Relaxed structures from a DFT study of interstitial Cr at the perfect 60° dislocation in Si (Fd-3m)

They can include metastable forms and reference structures, such as a clean host or a free molecule. Learned potentials proposed many of the starting structures, and made any amorphous part.

The defect in the dipole's cell (CrSi576, net moment 6 μB), relaxed in r2SCAN:
577
Lattice="18.2425 -18.9558 -1.0481 21.6862 18.9558 0.6063 0 0 15.3992" pbc="T T T"
Si 23.83 -0.396 -0.196
Si 25.971 0.459 -0.188
Si 17.624 -2.76 -0.066
Si 19.835 -16.196 0.007
Si 22.116 -15.394 0.019
Si 20.05 -6.718 0.046
Si 22.262 -5.921 0.044
Si 15.475 -3.596 0.002
Si 22.102 -3.556 -0.04
Si 24.31 -2.733 -0.019
Si 15.5 -15.431 0.064
Si 15.649 -13.08 0.133
Si 22.281 -13.028 0.068
Si 24.553 -12.265 0.107
Si 17.854 -12.246 0.085
Si 17.896 -9.887 0.103
Si 24.597 -9.872 0.104
Si 20.106 -9.081 0.078
Si 13.5 -6.832 0.142
Si 26.844 -6.648 0.117
Si 15.641 -5.949 0.083
Si 29.103 -3.313 0.137
Si 11.294 -3.178 0.139
Si 13.544 -9.15 0.172
Si 26.852 -9.074 0.162
Si 29.096 -5.766 0.185
Si 11.345 -9.88 0.34
Si 10.888 -0.93 0.326
Si 31.543 -2.639 0.352
Si 9.126 -6.14 0.479
Si 38.806 -0.427 0.514
Si 32.249 -0.335 0.46
Si 34.521 0.399 0.521
Si 6.91 -6.779 0.602
Si 9.139 -3.854 0.584
Si 34.967 2.732 0.73
Si 4.981 -2.741 0.753
Si 30.806 3.843 0.898
Si 33.035 6.769 0.879
Si 5.428 -0.406 0.966
Si 7.703 0.313 1.034
Si 1.148 0.42 0.972
Si 30.818 6.131 0.999
Si 8.4 2.622 1.129
Si 28.598 9.87 1.139
Si 29.066 0.907 1.176
Si 28.65 3.161 1.332
Si 10.84 3.29 1.337
Si 10.842 5.743 1.292
Si 26.44 6.823 1.335
Si 13.088 9.057 1.311
Si 26.398 9.142 1.305
Si 24.297 13.073 1.347
Si 17.677 5.912 1.429
Si 24.298 5.941 1.39
Si 13.093 6.632 1.355
Si 19.888 6.71 1.427
Si 19.836 9.073 1.398
Si 15.343 9.855 1.372
Si 22.046 9.881 1.373
Si 15.394 12.247 1.374
Si 22.091 12.24 1.393
Si 17.664 13.015 1.412
Si 24.447 15.425 1.415
Si 15.622 2.725 1.49
Si 22.31 2.751 1.536
Si 17.83 3.547 1.51
Si 24.459 3.588 1.471
Si 17.84 15.381 1.469
Si 20.116 16.189 1.475
Si 13.972 -0.457 1.669
Si 20.542 -0.411 1.718
Si 27.194 -0.3 1.749
Si 16.111 0.388 1.657
Si 22.721 0.41 1.725
Si 18.769 -15.394 1.943
Si 18.754 -3.566 1.875
Si 25.544 -3.498 1.935
Si 14.372 -2.808 1.922
Si 20.938 -2.758 1.863
Si 16.537 -16.239 1.968
Si 18.94 -13.035 1.999
Si 21.176 -12.232 1.993
Si 21.224 -9.865 2.002
Si 16.8 -9.096 2.033
Si 23.461 -9.077 2.018
Si 16.739 -6.743 2.008
Si 23.421 -6.697 1.98
Si 18.923 -5.926 1.963
Si 25.655 -5.883 2.017
Si 12.36 -3.906 2.043
Si 27.787 -2.614 1.994
Si 14.587 -12.262 2.066
Si 14.617 -9.925 2.093
Si 27.975 -9.922 2.106
Si 30.231 -6.625 2.134
Si 12.435 -6.189 2.119
Si 32.518 -5.887 2.243
Si 10.24 -9.162 2.304
Si 32.644 -3.502 2.284
Si 34.986 -2.765 2.347
Si 31.193 0.71 2.279
Si 10.229 -6.862 2.364
Si 35.513 -0.438 2.441
Si 8.119 -2.949 2.545
Si 37.777 0.383 2.455
Si 5.862 -5.959 2.551
Si 5.931 -3.631 2.646
Si 33.974 3.612 2.672
Si 10.842 -0.897 2.772
Si 31.768 2.937 2.763
Si 34.067 5.943 2.774
Si 2.187 -0.393 2.898
Si 4.473 0.412 2.935
Si 8.564 -0.666 2.954
Si 4.957 2.748 2.992
Si 29.723 6.828 2.976
Si 29.7 9.132 3.035
Si 7.301 3.469 3.056
Si 7.423 5.86 3.089
Si 27.557 6.049 3.237
Si 9.71 6.6 3.193
Si 11.962 9.899 3.217
Si 25.309 9.939 3.225
Si 12.148 2.624 3.317
Si 14.286 5.876 3.301
Si 16.52 6.689 3.341
Si 23.191 6.731 3.314
Si 16.482 9.068 3.307
Si 23.136 9.086 3.291
Si 18.719 9.857 3.323
Si 18.771 12.225 3.335
Si 25.34 12.266 3.257
Si 21.009 13.031 3.329
Si 25.562 2.8 3.41
Si 14.395 3.493 3.379
Si 21.175 3.56 3.441
Si 27.652 3.722 3.365
Si 21.008 5.918 3.358
Si 21.185 15.391 3.39
Si 23.425 16.226 3.37
Si 12.687 0.305 3.497
Si 18.993 2.749 3.456
Si 17.221 -0.423 3.623
Si 19.385 0.402 3.614
Si 23.927 -0.39 3.672
Si 26.094 0.491 3.674
Si 15.485 -3.601 3.847
Si 22.108 -3.553 3.808
Si 17.631 -2.766 3.789
Si 24.323 -2.738 3.829
Si 19.831 -16.193 3.858
Si 15.482 -15.432 3.901
Si 22.11 -15.388 3.868
Si 22.279 -13.024 3.917
Si 17.85 -12.249 3.933
Si 20.105 -9.082 3.925
Si 20.051 -6.717 3.892
Si 15.64 -5.956 3.938
Si 22.264 -5.919 3.891
Si 11.217 -2.998 3.853
Si 15.642 -13.078 3.971
Si 24.55 -12.262 3.954
Si 17.894 -9.889 3.951
Si 24.596 -9.871 3.952
Si 26.85 -9.075 4.011
Si 13.512 -6.873 4.046
Si 26.84 -6.651 3.965
Si 29.09 -5.765 4.027
Si 29.085 -3.316 3.976
Si 13.548 -9.183 4.051
Si 11.342 -9.906 4.196
Si 31.508 -2.645 4.188
Si 32.077 -0.313 4.22
Si 9.135 -6.095 4.317
Si 34.417 0.406 4.328
Si 6.921 -6.755 4.444
Si 9.131 -3.796 4.409
Si 38.807 -0.431 4.368
Si 5.008 -2.742 4.62
Si 34.941 2.73 4.562
Si 33.024 6.74 4.736
Si 1.13 0.425 4.816
Si 30.813 3.782 4.771
Si 5.531 -0.418 4.856
Si 30.809 6.081 4.862
Si 7.875 0.292 4.972
Si 8.433 2.628 4.99
Si 28.602 9.891 4.984
Si 10.848 5.748 5.146
Si 26.43 6.857 5.129
Si 26.396 9.169 5.125
Si 10.856 3.298 5.196
Si 24.299 5.947 5.234
Si 13.097 6.635 5.207
Si 13.089 9.059 5.162
Si 19.836 9.071 5.249
Si 15.343 9.857 5.223
Si 22.047 9.881 5.224
Si 15.391 12.248 5.223
Si 22.093 12.241 5.245
Si 24.303 13.069 5.208
Si 15.61 2.725 5.337
Si 28.726 2.981 5.318
Si 24.45 3.592 5.321
Si 17.674 5.907 5.28
Si 19.886 6.707 5.28
Si 17.661 13.013 5.261
Si 17.83 15.377 5.313
Si 24.465 15.424 5.28
Si 20.109 16.187 5.323
Si 22.303 2.756 5.378
Si 17.826 3.54 5.36
Si 13.841 -0.503 5.492
Si 20.548 -0.413 5.548
Si 16.008 0.377 5.491
Si 22.712 0.412 5.538
Si 18.756 -3.571 5.726
Si 20.938 -2.76 5.709
Si 27.25 -0.321 5.668
Si 16.52 -16.235 5.812
Si 18.76 -15.398 5.793
Si 18.934 -13.039 5.85
Si 21.172 -12.236 5.845
Si 23.416 -6.703 5.831
Si 18.929 -5.928 5.813
Si 12.288 -3.739 5.806
Si 25.538 -3.509 5.787
Si 14.375 -2.811 5.759
Si 27.784 -2.641 5.848
Si 14.603 -12.278 5.921
Si 21.22 -9.869 5.852
Si 16.804 -9.095 5.884
Si 23.458 -9.082 5.868
Si 16.746 -6.741 5.858
Si 12.386 -6.064 5.936
Si 25.65 -5.891 5.868
Si 14.633 -9.951 5.953
Si 27.976 -9.917 5.956
Si 30.229 -6.617 5.98
Si 10.243 -9.146 6.144
Si 32.515 -5.875 6.088
Si 32.639 -3.486 6.122
Si 10.22 -6.842 6.203
Si 34.982 -2.759 6.19
Si 31.379 0.65 6.234
Si 35.465 -0.425 6.254
Si 37.751 0.387 6.288
Si 5.879 -5.954 6.405
Si 8.181 -2.948 6.418
Si 29.098 0.877 6.393
Si 5.976 -3.623 6.51
Si 34.015 3.618 6.535
Si 31.827 2.931 6.634
Si 34.083 5.945 6.629
Si 2.168 -0.389 6.725
Si 4.434 0.424 6.744
Si 4.957 2.753 6.832
Si 29.715 6.845 6.816
Si 8.765 -0.723 6.912
Si 7.301 3.484 6.896
Si 7.422 5.87 6.934
Si 29.704 9.147 6.876
Si 9.71 6.606 7.041
Si 27.582 3.889 7.128
Si 27.509 6.173 7.056
Si 23.141 9.089 7.141
Si 11.962 9.905 7.066
Si 25.326 9.914 7.082
Si 25.359 12.252 7.112
Si 12.151 2.593 7.176
Si 25.563 2.8 7.246
Si 14.392 3.482 7.233
Si 14.282 5.868 7.154
Si 21.015 5.917 7.208
Si 16.516 6.685 7.191
Si 23.199 6.736 7.162
Si 16.479 9.064 7.155
Si 18.716 9.855 7.172
Si 18.767 12.222 7.183
Si 21.004 13.028 7.178
Si 21.175 15.387 7.235
Si 23.409 16.231 7.211
Si 18.995 2.748 7.305
Si 21.179 3.557 7.292
Si 17.217 -0.419 7.439
Si 12.75 0.278 7.421
Si 19.393 0.401 7.444
Si 23.816 -0.4 7.505
Si 25.954 0.448 7.488
Si 17.623 -2.76 7.632
Si 19.835 -16.196 7.705
Si 22.115 -15.395 7.718
Si 20.048 -6.721 7.745
Si 22.259 -5.924 7.742
Si 15.474 -3.597 7.702
Si 22.096 -3.56 7.655
Si 24.301 -2.737 7.668
Si 15.496 -15.433 7.766
Si 15.647 -13.083 7.832
Si 22.281 -13.028 7.767
Si 24.552 -12.266 7.807
Si 17.851 -12.248 7.785
Si 17.894 -9.889 7.802
Si 24.596 -9.873 7.803
Si 20.104 -9.083 7.777
Si 13.499 -6.834 7.841
Si 26.841 -6.65 7.814
Si 15.641 -5.95 7.782
Si 29.092 -3.309 7.828
Si 11.295 -3.178 7.839
Si 13.543 -9.152 7.871
Si 26.851 -9.075 7.862
Si 29.092 -5.762 7.879
Si 11.344 -9.883 8.04
Si 31.529 -2.636 8.044
Si 10.889 -0.93 8.026
Si 9.126 -6.141 8.179
Si 38.804 -0.426 8.208
Si 32.227 -0.334 8.159
Si 34.504 0.397 8.222
Si 6.911 -6.78 8.301
Si 9.139 -3.854 8.284
Si 34.963 2.729 8.429
Si 4.982 -2.741 8.452
Si 30.808 3.829 8.597
Si 33.033 6.765 8.578
Si 5.429 -0.406 8.665
Si 7.704 0.314 8.734
Si 1.147 0.42 8.669
Si 30.819 6.119 8.701
Si 29.032 0.907 8.844
Si 8.4 2.622 8.829
Si 28.598 9.869 8.837
Si 28.648 3.159 9.034
Si 10.841 3.29 9.037
Si 10.842 5.743 8.991
Si 26.44 6.822 9.031
Si 13.088 9.058 9.009
Si 26.398 9.14 9.004
Si 24.297 13.072 9.045
Si 17.677 5.911 9.128
Si 24.296 5.945 9.087
Si 13.094 6.632 9.055
Si 19.888 6.71 9.126
Si 19.836 9.072 9.096
Si 15.342 9.858 9.07
Si 22.046 9.88 9.072
Si 22.091 12.24 9.092
Si 15.391 12.251 9.067
Si 17.662 13.017 9.11
Si 24.448 15.425 9.115
Si 15.622 2.725 9.19
Si 22.307 2.752 9.233
Si 17.83 3.546 9.208
Si 24.454 3.593 9.159
Si 17.833 15.383 9.158
Si 20.112 16.189 9.173
Si 13.973 -0.458 9.369
Si 20.532 -0.412 9.417
Si 27.166 -0.294 9.44
Si 16.112 0.388 9.357
Si 22.707 0.41 9.419
Si 18.773 -15.392 9.642
Si 18.751 -3.567 9.574
Si 25.517 -3.503 9.624
Si 14.373 -2.808 9.621
Si 20.935 -2.759 9.56
Si 16.543 -16.237 9.666
Si 18.941 -13.034 9.699
Si 21.177 -12.232 9.693
Si 21.224 -9.866 9.702
Si 16.798 -9.098 9.733
Si 23.46 -9.078 9.717
Si 16.737 -6.744 9.708
Si 23.418 -6.7 9.679
Si 18.921 -5.927 9.662
Si 25.651 -5.885 9.713
Si 12.361 -3.907 9.743
Si 27.751 -2.614 9.668
Si 14.583 -12.266 9.765
Si 14.614 -9.928 9.792
Si 27.975 -9.922 9.805
Si 30.233 -6.626 9.823
Si 12.435 -6.189 9.819
Si 32.519 -5.889 9.942
Si 10.24 -9.163 10.003
Si 32.651 -3.504 9.957
Si 34.992 -2.764 10.045
Si 31.15 0.687 9.994
Si 10.229 -6.862 10.064
Si 35.526 -0.439 10.126
Si 5.861 -5.959 10.249
Si 8.119 -2.948 10.244
Si 37.785 0.384 10.152
Si 5.931 -3.631 10.345
Si 33.964 3.602 10.372
Si 10.842 -0.897 10.471
Si 31.756 2.918 10.471
Si 34.061 5.936 10.474
Si 2.188 -0.393 10.595
Si 4.473 0.413 10.634
Si 8.564 -0.666 10.654
Si 4.958 2.748 10.691
Si 29.722 6.829 10.672
Si 29.7 9.133 10.733
Si 7.301 3.469 10.756
Si 7.423 5.859 10.789
Si 27.553 6.056 10.938
Si 9.71 6.599 10.893
Si 11.962 9.897 10.916
Si 25.308 9.94 10.923
Si 12.148 2.624 11.017
Si 14.286 5.875 11.001
Si 16.52 6.689 11.04
Si 23.19 6.732 11.013
Si 16.482 9.068 11.004
Si 23.136 9.086 10.991
Si 18.719 9.857 11.021
Si 18.771 12.224 11.032
Si 25.34 12.267 10.956
Si 21.008 13.03 11.028
Si 25.55 2.814 11.103
Si 14.395 3.493 11.079
Si 21.174 3.561 11.139
Si 27.641 3.73 11.056
Si 21.007 5.919 11.057
Si 21.183 15.39 11.087
Si 23.424 16.226 11.069
Si 12.687 0.305 11.197
Si 18.992 2.749 11.155
Si 17.22 -0.423 11.324
Si 19.383 0.402 11.316
Si 23.907 -0.387 11.369
Si 26.064 0.505 11.354
Si 15.485 -3.601 11.547
Si 22.101 -3.552 11.507
Si 17.632 -2.765 11.49
Si 24.313 -2.733 11.523
Si 19.835 -16.192 11.557
Si 15.501 -15.419 11.6
Si 22.112 -15.386 11.567
Si 22.28 -13.023 11.616
Si 17.856 -12.243 11.632
Si 20.107 -9.079 11.625
Si 20.051 -6.716 11.592
Si 15.641 -5.956 11.637
Si 22.264 -5.918 11.591
Si 29.025 -3.347 11.641
Si 11.217 -2.998 11.552
Si 15.649 -13.068 11.67
Si 24.551 -12.261 11.654
Si 17.896 -9.885 11.651
Si 24.596 -9.87 11.651
Si 26.851 -9.076 11.71
Si 13.512 -6.872 11.746
Si 26.835 -6.65 11.663
Si 29.097 -5.793 11.729
Si 13.548 -9.183 11.751
Si 11.342 -9.904 11.895
Si 31.586 -2.663 11.898
Si 32.178 -0.302 11.911
Si 9.135 -6.095 12.016
Si 34.495 0.434 12.035
Si 6.92 -6.753 12.142
Si 9.131 -3.796 12.109
Si 38.814 -0.434 12.064
Si 5.006 -2.742 12.319
Si 34.962 2.756 12.263
Cr 29.686 -0.915 12.392
Si 33.025 6.742 12.435
Si 1.134 0.426 12.514
Si 30.81 3.792 12.466
Si 5.53 -0.417 12.556
Si 30.808 6.091 12.561
Si 7.874 0.292 12.671
Si 8.433 2.628 12.69
Si 28.601 9.893 12.682
Si 10.848 5.748 12.845
Si 26.427 6.862 12.828
Si 26.395 9.173 12.825
Si 10.855 3.297 12.895
Si 24.297 5.95 12.935
Si 13.097 6.634 12.906
Si 13.09 9.057 12.86
Si 19.836 9.071 12.948
Si 15.343 9.855 12.921
Si 22.047 9.88 12.924
Si 15.394 12.245 12.921
Si 22.093 12.241 12.944
Si 24.302 13.069 12.907
Si 15.611 2.725 13.037
Si 28.717 3.014 13.015
Si 24.445 3.595 13.021
Si 17.674 5.908 12.979
Si 19.886 6.707 12.98
Si 17.664 13.01 12.96
Si 17.835 15.373 13.01
Si 24.464 15.424 12.979
Si 20.111 16.186 13.021
Si 22.299 2.758 13.078
Si 17.826 3.541 13.06
Si 13.841 -0.502 13.192
Si 16.008 0.377 13.192
Si 22.71 0.416 13.242
Si 20.548 -0.412 13.252
Si 27.223 -0.299 13.347
Si 18.758 -3.57 13.428
Si 20.94 -2.758 13.413
Si 16.528 -16.232 13.512
Si 18.766 -15.395 13.492
Si 18.938 -13.036 13.549
Si 21.175 -12.233 13.544
Si 23.418 -6.698 13.53
Si 18.93 -5.927 13.513
Si 12.289 -3.738 13.506
Si 25.52 -3.5 13.484
Si 14.376 -2.811 13.459
Si 14.605 -12.276 13.621
Si 21.223 -9.866 13.552
Si 16.805 -9.094 13.584
Si 23.461 -9.079 13.568
Si 16.747 -6.74 13.558
Si 12.387 -6.063 13.635
Si 25.655 -5.885 13.57
Si 27.781 -2.647 13.56
Si 14.634 -9.95 13.653
Si 27.976 -9.916 13.656
Si 30.238 -6.619 13.689
Si 10.244 -9.144 13.843
Si 32.525 -5.883 13.791
Si 32.671 -3.496 13.846
Si 10.221 -6.841 13.903
Si 35.004 -2.762 13.895
Si 31.409 0.657 13.936
Si 35.494 -0.43 13.965
Si 37.769 0.388 13.987
Si 5.878 -5.954 14.105
Si 8.18 -2.948 14.118
Si 29.089 0.94 14.131
Si 5.975 -3.623 14.21
Si 34.018 3.62 14.236
Si 31.822 2.951 14.33
Si 34.082 5.949 14.33
Si 2.167 -0.389 14.425
Si 4.434 0.425 14.443
Si 4.957 2.753 14.532
Si 29.714 6.853 14.515
Si 8.764 -0.723 14.612
Si 7.301 3.485 14.596
Si 7.423 5.87 14.634
Si 29.703 9.154 14.575
Si 9.71 6.606 14.741
Si 27.575 3.902 14.836
Si 27.507 6.185 14.757
Si 23.141 9.089 14.842
Si 11.965 9.902 14.765
Si 25.325 9.916 14.783
Si 25.358 12.253 14.812
Si 12.15 2.593 14.876
Si 25.562 2.807 14.946
Si 14.391 3.482 14.932
Si 14.282 5.867 14.853
Si 21.015 5.917 14.909
Si 16.516 6.684 14.891
Si 23.199 6.735 14.865
Si 16.48 9.063 14.855
Si 18.716 9.855 14.872
Si 18.768 12.221 14.884
Si 21.004 13.027 14.878
Si 21.175 15.387 14.935
Si 23.409 16.231 14.911
Si 18.995 2.749 15.006
Si 21.179 3.557 14.995
Si 17.218 -0.418 15.14
Si 12.749 0.278 15.121
Si 19.394 0.402 15.147
